Relaxed crystal structures

NaErGeO4 (Pnma), relaxed in HSE06:
{"group": "Pnma", "cell": {"a": 11.338, "b": 6.394, "c": 5.254}, "sites": [["Na", "4a", 0, 0, 0], ["Er", "4c", 0.2231, 0.25, 0.4942], ["Ge", "4c", 0.402, 0.25, 0.0529], ["O", "4c", 0.0455, 0.25, 0.3296], ["O", "4c", 0.3884, 0.25, 0.7259], ["O", "8d", 0.1749, 0.542, 0.7064]]}

NaErSiO4 (Pnma), relaxed in HSE06:
{"group": "Pnma", "cell": {"a": 11.091, "b": 6.357, "c": 5.117}, "sites": [["Na", "4a", 0, 0, 0], ["Er", "4c", 0.2204, 0.25, 0.4966], ["Si", "4c", 0.3997, 0.25, 0.0596], ["O", "4c", 0.0376, 0.25, 0.3363], ["O", "4c", 0.3856, 0.25, 0.7467], ["O", "8d", 0.1723, 0.5512, 0.7001]]}

NaLuSiO4 (Pnma), relaxed in HSE06:
{"group": "Pnma", "cell": {"a": 11.031, "b": 6.334, "c": 5.108}, "sites": [["Na", "4a", 0, 0, 0], ["Lu", "4c", 0.2205, 0.25, 0.4972], ["Si", "4c", 0.3992, 0.25, 0.0589], ["O", "4c", 0.038, 0.25, 0.3374], ["O", "4c", 0.3854, 0.25, 0.7455], ["O", "8d", 0.1731, 0.5507, 0.7003]]}

NaScSiO4 (Pnma), relaxed in HSE06:
{"group": "Pnma", "cell": {"a": 10.643, "b": 6.135, "c": 5.014}, "sites": [["Na", "4a", 0, 0, 0], ["Sc", "4c", 0.222, 0.25, 0.4937], ["Si", "4c", 0.3964, 0.25, 0.051], ["O", "4c", 0.0417, 0.25, 0.3505], ["O", "4c", 0.3816, 0.25, 0.7325], ["O", "8d", 0.1777, 0.5461, 0.6989]]}

NaAlHfO4 (Pnma), relaxed in HSE06:
{"group": "Pnma", "cell": {"a": 10.96, "b": 6.051, "c": 5.117}, "sites": [["Na", "4a", 0, 0, 0], ["Hf", "4c", 0.227, 0.25, 0.4866], ["Al", "4c", 0.4022, 0.25, 0.0389], ["O", "4c", 0.0528, 0.25, 0.3511], ["O", "4c", 0.3818, 0.25, 0.7062], ["O", "8d", 0.1817, 0.5366, 0.7042]]}

NaAlHfO4 (Pnma), relaxed in HSE06:
{"group": "Pnma", "cell": {"a": 9.438, "b": 6.701, "c": 5.259}, "sites": [["Hf", "4a", 0, 0, 0], ["Na", "4c", 0.3375, 0.25, 0.9914], ["Al", "4c", 0.1759, 0.25, 0.4832], ["O", "4c", 0.1092, 0.25, 0.8046], ["O", "4c", 0.3656, 0.25, 0.4272], ["O", "8d", 0.1176, 0.0454, 0.3118]]}

NaAlThO4 (Pnma), relaxed in HSE06:
{"group": "Pnma", "cell": {"a": 11.571, "b": 6.584, "c": 5.327}, "sites": [["Na", "4a", 0, 0, 0], ["Th", "4c", 0.2222, 0.25, 0.5038], ["Al", "4c", 0.4071, 0.25, 0.061], ["O", "4c", 0.0481, 0.25, 0.3224], ["O", "4c", 0.3866, 0.25, 0.7381], ["O", "8d", 0.1694, 0.5467, 0.7138]]}

NaHfBO4 (Pnma), relaxed in HSE06:
{"group": "Pnma", "cell": {"a": 10.208, "b": 6.039, "c": 4.797}, "sites": [["Na", "4a", 0, 0, 0], ["Hf", "4c", 0.2183, 0.25, 0.4905], ["B", "4c", 0.3941, 0.25, 0.0504], ["O", "4c", 0.0309, 0.25, 0.3656], ["O", "4c", 0.3739, 0.25, 0.7562], ["O", "8d", 0.1777, 0.5575, 0.6914]]}

NaYSiO4 (Pnma), relaxed in HSE06:
{"group": "Pnma", "cell": {"a": 11.156, "b": 6.417, "c": 5.133}, "sites": [["Na", "4a", 0, 0, 0], ["Y", "4c", 0.2197, 0.25, 0.4995], ["Si", "4c", 0.4002, 0.25, 0.0621], ["O", "4c", 0.0373, 0.25, 0.3334], ["O", "4c", 0.3866, 0.25, 0.7498], ["O", "8d", 0.1711, 0.5525, 0.7015]]}

NaAlZrO4 (Pnma), relaxed in HSE06:
{"group": "Pnma", "cell": {"a": 10.973, "b": 6.088, "c": 5.131}, "sites": [["Na", "4a", 0, 0, 0], ["Zr", "4c", 0.2265, 0.25, 0.4867], ["Al", "4c", 0.4018, 0.25, 0.0391], ["O", "4c", 0.0524, 0.25, 0.3514], ["O", "4c", 0.3815, 0.25, 0.7067], ["O", "8d", 0.1811, 0.5372, 0.7033]]}
